Relaxed structures: Fm-3m Al(100) on C2/c Cu6Sn5(110)

8 cells of Al(100) on 1 of Cu6Sn5(110), with [03-1] along [1-10]; the film is strained by +4.3% and −3.2% in the plane and −0.2% along its normal. The learned potential PET-MAD placed the film on the substrate, for up to three pairs of terminations. DFT then relaxed up to 6 Å on each side of the interface, with the rest of the substrate held and the rest of the film rigid, and the same atoms of each slab alone.

The interface (Al48Cu24Sn20), relaxed in r2SCAN+rVV10:
92
Lattice="6.56 0 0 1.2248 9.7472 0 0 0 36" pbc="T T F"
Sn 1.655 4.542 6.571
Sn 4.824 3.844 6.968
Sn 2.754 0.705 7.464
Cu 0.529 2.311 7.535
Cu 1.304 7.016 7.479
Sn 7.621 9.491 8.188
Sn 5.469 6.553 8.285
Cu 3.311 8.087 8.579
Cu 4.901 1.822 8.725
Cu 2.676 3.14 8.655
Sn 2.252 5.656 9.41
Cu 5.261 9.215 9.639
Cu 4.618 4.327 9.738
Sn 0.389 3.032 10.089
Cu 4.296 6.902 10.677
Cu 6.506 5.581 10.814
Cu 5.881 0.634 10.861
Sn 3.497 1.972 10.906
Sn 2.846 9.098 11.031
Cu 2.029 6.54 11.941
Sn 6.373 8.043 11.912
Cu 1.22 1.691 12.238
Sn 4.275 4.884 12.376
Sn 0.933 4.347 13.046
Cu 3.959 7.546 13.157
Sn 5.383 1.217 13.458
Cu 3.162 2.754 13.475
Sn 2.425 0.227 14.213
Cu 5.272 3.715 14.538
Sn 1.641 7.109 14.546
Cu 5.901 8.602 14.46
Cu 0.88 2.344 14.742
Sn 4.986 6.308 15.359
Cu 0.084 0 15.483
Cu 0.638 4.849 15.787
Sn 3.054 3.351 16.071
Cu 2.752 5.809 16.739
Cu 1.713 1.196 16.89
Sn 6.08 2.666 17.054
Sn 2.747 8.328 17.216
Sn 5.974 8.917 17.156
Cu 4.983 5.165 17.794
Cu 7.205 6.462 17.885
Cu 3.804 1.591 17.991
Al 1.622 2.18 19.295
Al 2.8 5.811 19.269
Al 6.804 4.565 19.425
Al 4.212 3.467 19.53
Al 5.365 7.033 19.483
Al 4.077 9.478 19.46
Al 5.53 0.964 19.594
Al 1.373 8.278 19.625
Al 2.203 4.011 21.399
Al 3.389 7.623 21.438
Al 0.961 0.406 21.462
Al 3.524 1.576 21.506
Al 6.149 2.816 21.501
Al 4.797 5.243 21.547
Al 0.807 6.401 21.503
Al 6.006 8.869 21.518
Al 5.486 0.965 23.496
Al 1.545 2.196 23.496
Al 4.152 3.393 23.502
Al 6.752 4.618 23.522
Al 2.802 5.831 23.483
Al 5.421 7.061 23.52
Al 1.48 8.282 23.467
Al 4.079 9.492 23.492
Al 0.894 0.356 25.552
Al 3.508 1.575 25.552
Al 6.121 2.793 25.552
Al 2.174 4.011 25.552
Al 4.787 5.23 25.552
Al 0.84 6.448 25.552
Al 3.453 7.667 25.552
Al 6.066 8.885 25.552
Al 5.478 0.966 27.555
Al 1.531 2.185 27.555
Al 4.144 3.403 27.555
Al 6.757 4.622 27.555
Al 2.81 5.84 27.555
Al 5.423 7.058 27.555
Al 1.476 8.277 27.555
Al 4.09 9.495 27.555
Al 0.891 0.356 29.583
Al 3.504 1.575 29.583
Al 6.117 2.793 29.583
Al 2.17 4.011 29.583
Al 4.783 5.23 29.583
Al 0.836 6.448 29.583
Al 3.449 7.667 29.583
Al 6.062 8.885 29.583

The strained slab of Fm-3m Al(100) alone (Al48), relaxed in r2SCAN+rVV10:
48
Lattice="6.56 0 0 1.2248 9.7472 0 0 0 24" pbc="T T F"
Al 5.492 0.976 6.94
Al 1.545 2.194 6.94
Al 4.158 3.412 6.94
Al 6.771 4.631 6.94
Al 2.824 5.849 6.94
Al 5.437 7.068 6.94
Al 1.49 8.286 6.94
Al 4.103 9.505 6.94
Al 0.905 0.366 8.956
Al 3.518 1.585 8.956
Al 6.131 2.803 8.956
Al 2.184 4.022 8.956
Al 4.798 5.24 8.956
Al 0.851 6.459 8.956
Al 3.464 7.677 8.956
Al 6.077 8.895 8.956
Al 5.492 0.976 10.951
Al 1.546 2.194 10.951
Al 4.159 3.412 10.951
Al 6.772 4.631 10.951
Al 2.825 5.849 10.951
Al 5.438 7.067 10.951
Al 1.491 8.286 10.951
Al 4.104 9.504 10.951
Al 0.907 0.367 13.006
Al 3.52 1.585 13.006
Al 6.133 2.803 13.006
Al 2.186 4.022 13.006
Al 4.799 5.24 13.006
Al 0.852 6.459 13.006
Al 3.465 7.677 13.006
Al 6.078 8.895 13.006
Al 5.49 0.977 15.01
Al 1.543 2.195 15.01
Al 4.156 3.414 15.01
Al 6.769 4.632 15.01
Al 2.823 5.85 15.01
Al 5.436 7.069 15.01
Al 1.489 8.287 15.01
Al 4.102 9.505 15.01
Al 0.903 0.367 17.038
Al 3.516 1.585 17.038
Al 6.129 2.804 17.038
Al 2.182 4.022 17.038
Al 4.795 5.24 17.038
Al 0.849 6.459 17.038
Al 3.462 7.677 17.038
Al 6.075 8.896 17.038

The interface (Al48Cu24Sn20), relaxed in r2SCAN+rVV10:
92
Lattice="6.56 0 0 1.2248 9.7472 0 0 0 35.84" pbc="T T F"
Cu 5.093 1.294 6.507
Sn 1.665 4.535 6.563
Sn 4.802 3.888 6.94
Sn 2.77 0.675 7.422
Cu 0.582 2.291 7.491
Cu 1.344 6.986 7.461
Sn 7.609 9.449 8.165
Sn 5.493 6.593 8.272
Cu 3.313 8.097 8.589
Cu 2.692 3.119 8.65
Cu 4.94 1.876 8.874
Sn 2.264 5.643 9.417
Cu 4.638 4.334 9.727
Cu 5.228 9.258 9.673
Sn 0.433 3.04 10.083
Cu 4.306 6.889 10.668
Cu 5.917 0.614 10.85
Cu 6.516 5.586 10.801
Sn 3.485 1.982 10.95
Sn 2.861 9.072 11.09
Cu 2.029 6.54 11.949
Sn 6.373 8.043 11.92
Cu 1.22 1.691 12.246
Sn 4.275 4.884 12.384
Sn 0.955 4.342 13.022
Cu 3.965 7.497 13.227
Sn 5.407 1.22 13.453
Cu 3.174 2.741 13.487
Sn 2.371 0.192 14.248
Cu 5.28 3.7 14.525
Sn 1.581 7.178 14.527
Cu 5.879 8.635 14.459
Cu 0.963 2.339 14.778
Sn 4.989 6.267 15.419
Cu 0.037 0.081 15.607
Cu 0.7 4.859 15.625
Sn 3.116 3.426 16.083
Sn 5.986 2.522 16.924
Cu 1.909 1.063 17.038
Sn 5.572 9.335 17.05
Sn 2.505 7.983 17.24
Cu 6.575 6.533 17.688
Cu 3.855 5.566 17.751
Cu 1.438 4.324 17.892
Al 0.936 2.346 19.337
Al 3.412 3.659 19.345
Al 5.938 4.777 19.289
Al 4.698 7.285 19.34
Al 3.409 9.743 19.344
Al 4.809 1.267 19.376
Al 2.01 6.11 19.448
Al 7.228 8.508 19.379
Al 0.184 0.6 21.352
Al 2.804 1.831 21.372
Al 5.433 3.061 21.376
Al 1.448 4.25 21.401
Al 4.038 5.473 21.413
Al 6.617 6.652 21.387
Al 2.698 7.917 21.377
Al 5.329 9.13 21.354
Al 2.152 0.001 23.379
Al 4.764 1.204 23.371
Al 0.8 2.416 23.385
Al 3.417 3.64 23.394
Al 6.023 4.862 23.419
Al 2.084 6.091 23.403
Al 4.697 7.314 23.388
Al 7.312 8.521 23.363
Al 0.159 0.605 25.441
Al 2.772 1.823 25.441
Al 5.385 3.042 25.441
Al 1.438 4.26 25.441
Al 4.051 5.479 25.441
Al 6.664 6.697 25.441
Al 2.717 7.915 25.441
Al 5.33 9.134 25.441
Al 4.742 1.215 27.445
Al 0.795 2.433 27.445
Al 3.408 3.652 27.445
Al 6.022 4.87 27.445
Al 2.075 6.089 27.445
Al 4.688 7.307 27.445
Al 7.301 8.525 27.445
Al 3.354 9.744 27.445
Al 0.155 0.605 29.473
Al 2.768 1.823 29.473
Al 5.381 3.042 29.473
Al 1.434 4.26 29.473
Al 4.047 5.479 29.473
Al 6.66 6.697 29.473
Al 2.714 7.915 29.473
Al 5.327 9.134 29.473

The interface (Al48Cu24Sn20), relaxed in r2SCAN+rVV10:
92
Lattice="6.56 0 0 1.2248 9.7472 0 0 0 35.84" pbc="T T F"
Sn 0.348 0.147 6.503
Cu 5.152 6.567 6.648
Cu 4.697 1.496 6.714
Sn 4.9 8.961 7.243
Sn 2.781 6.023 7.274
Cu 6.716 2.56 7.644
Cu 7.228 7.618 7.57
Cu 2.373 1.409 7.712
Sn 6.31 5.062 8.255
Cu 2.051 3.784 8.691
Cu 2.651 8.658 8.718
Sn 4.394 2.57 9.013
Cu 3.947 5.075 9.744
Cu 1.714 6.381 9.662
Cu 3.337 0.122 9.867
Sn 0.964 1.404 9.896
Sn 6.821 8.568 10.062
Cu 6.046 6 10.844
Sn 3.819 7.501 10.88
Cu 5.206 1.222 11.193
Sn 1.706 4.382 11.349
Sn 4.933 3.86 11.985
Cu 1.428 7.053 12.123
Cu 0.611 2.215 12.415
Sn 2.835 0.735 12.458
Sn 7.571 9.418 13.321
Sn 5.712 6.734 13.405
Cu 3.331 8.128 13.437
Cu 2.688 3.24 13.573
Cu 4.877 1.849 13.72
Sn 2.237 5.783 14.315
Cu 4.631 4.393 14.647
Cu 5.215 9.256 14.656
Sn 0.422 2.963 14.959
Cu 4.269 6.935 15.555
Cu 6.553 5.649 15.699
Cu 5.871 0.672 15.862
Sn 2.859 9.066 16.037
Sn 3.618 2.131 16.08
Sn 6.279 8.111 16.922
Cu 2.084 6.739 17.067
Cu 1.217 1.542 17.277
Sn 4.438 5.024 17.323
Sn 1.275 4.241 17.511
Al 5.414 1.033 18.419
Al 2.697 0.159 19.105
Al 1.413 8.402 19.227
Al 3.805 3.208 19.387
Al 5.069 7.284 19.38
Al 2.529 5.961 19.463
Al 1.064 2.329 19.572
Al 6.24 4.787 19.632
Al 5.753 9.143 21.242
Al 7.075 6.696 21.336
Al 3.162 7.882 21.338
Al 0.517 0.457 21.387
Al 5.659 2.843 21.399
Al 1.79 4.188 21.432
Al 4.356 5.366 21.436
Al 3.07 1.692 21.458
Al 6.383 4.778 23.35
Al 5.087 7.241 23.343
Al 5.091 1.092 23.397
Al 1.136 2.329 23.404
Al 3.761 3.555 23.423
Al 2.451 6.027 23.397
Al 1.1 8.426 23.384
Al 3.715 9.631 23.399
Al 0.518 0.514 25.436
Al 3.131 1.732 25.436
Al 5.744 2.95 25.436
Al 1.797 4.169 25.436
Al 4.41 5.387 25.436
Al 7.024 6.606 25.436
Al 3.077 7.824 25.436
Al 5.69 9.043 25.436
Al 5.101 1.124 27.44
Al 1.155 2.342 27.44
Al 3.768 3.561 27.44
Al 6.381 4.779 27.44
Al 2.434 5.997 27.44
Al 5.047 7.216 27.44
Al 1.1 8.434 27.44
Al 3.713 9.653 27.44
Al 0.514 0.514 29.468
Al 3.127 1.732 29.468
Al 5.74 2.951 29.468
Al 1.794 4.169 29.468
Al 4.407 5.387 29.468
Al 7.02 6.606 29.468
Al 3.073 7.824 29.468
Al 5.686 9.043 29.468
